Relaxed structures: β-AlGaO3/β-Al1.5Ga0.5O3 on β-Al0.75Ga1.25O3(−201)

Each layer is strained to the substrate's lattice, and an alloy is one ordered cell. In a superlattice, the layers' middles were held while the interfaces relaxed.

A superlattice of the two layers (Al30Ga18O72), relaxed in r2SCAN:
120
Lattice="14.5304 0 0 0 2.991 0 5.8606 0 27.3634" pbc="T T T"
Al 4.922 0 0.013
Al 2.301 1.496 0.023
Al 12.24 1.496 0.016
O 3.257 0 1.017
O 12.941 0 0.952
O 5.589 1.496 0.961
O 10.555 1.496 0.959
O 8.163 0 1.153
O 0.823 1.496 1.191
Al 14.541 0 1.705
Ga 7.257 1.496 1.717
Al 3.389 0 2.816
Ga 10.657 1.496 2.822
O 2.572 1.496 3.31
O 9.747 0 3.385
O 14.683 0 3.505
O 4.97 0 3.606
O 7.346 1.496 3.585
O 12.336 1.496 3.56
Al 13.017 0 4.495
Al 1.123 1.496 4.513
Al 5.662 1.496 4.547
Al 8.296 0 4.562
O 1.815 0 5.453
O 6.633 0 5.548
O 8.975 1.496 5.503
O 13.966 1.496 5.474
O 11.562 0 5.68
O 4.211 1.496 5.742
Al 3.399 0 6.242
Ga 10.651 1.496 6.245
Al 6.775 0 7.345
Ga 14.053 1.496 7.342
O 5.963 1.496 7.845
O 13.143 0 7.908
O 3.541 0 8.039
O 8.359 0 8.135
O 10.739 1.496 8.114
O 15.73 1.496 8.085
Al 16.409 0 9.026
Al 4.512 1.496 9.041
Al 11.688 0 9.093
Al 9.051 1.496 9.074
O 5.204 0 9.981
O 2.828 1.496 10.002
O 12.369 1.496 10.028
O 10.021 0 10.083
O 14.957 0 10.203
O 7.602 1.496 10.277
Al 6.785 0 10.772
Ga 14.047 1.496 10.765
Al 10.164 0 11.882
Ga 2.918 1.496 11.87
O 16.542 0 12.435
O 9.351 1.496 12.397
O 6.918 0 12.571
O 11.764 0 12.636
O 4.585 1.496 12.627
O 14.149 1.496 12.629
Al 5.252 0 13.575
Al 15.098 0 13.619
Al 7.873 1.496 13.564
Al 12.464 1.496 13.571
O 8.522 0 14.523
O 6.198 1.496 14.546
O 13.428 0 14.563
O 15.767 1.496 14.568
O 3.808 0 14.762
O 11.063 1.496 14.791
Ga 10.161 0 15.349
Ga 17.435 1.496 15.339
Ga 13.583 0 16.427
Ga 6.327 1.496 16.417
O 5.427 0 16.996
O 12.689 1.496 17.01
O 10.308 0 17.212
O 15.244 0 17.211
O 7.984 1.496 17.206
O 17.577 1.496 17.206
Al 3.991 0 18.191
Al 8.639 0 18.17
Al 11.256 1.496 18.191
Al 15.901 1.496 18.167
O 11.914 0 19.147
O 4.648 1.496 19.147
O 16.849 0 19.152
O 9.583 1.496 19.152
O 7.206 0 19.356
O 14.471 1.496 19.356
Ga 13.572 0 19.932
Ga 6.307 1.496 19.932
Ga 16.993 0 21.019
Ga 9.728 1.496 21.019
O 8.829 0 21.595
O 16.094 1.496 21.595
O 13.717 0 21.799
O 18.652 0 21.804
O 6.451 1.496 21.799
O 11.386 1.496 21.804
Al 7.396 0 22.781
Al 12.044 0 22.76
Al 14.664 1.496 22.784
Al 19.309 1.496 22.76
O 5.727 0 23.739
O 15.321 0 23.74
O 8.051 1.496 23.745
O 12.988 1.496 23.745
O 17.876 1.496 23.941
O 10.608 0 23.955
Ga 16.982 0 24.524
Ga 9.708 1.496 24.534
Ga 5.874 0 25.602
Ga 13.13 1.496 25.612
O 12.227 0 26.189
O 19.502 1.496 26.16
O 7.513 0 26.428
O 17.138 0 26.388
O 9.837 1.496 26.405
O 14.798 1.496 26.383
Al 15.467 0 27.332
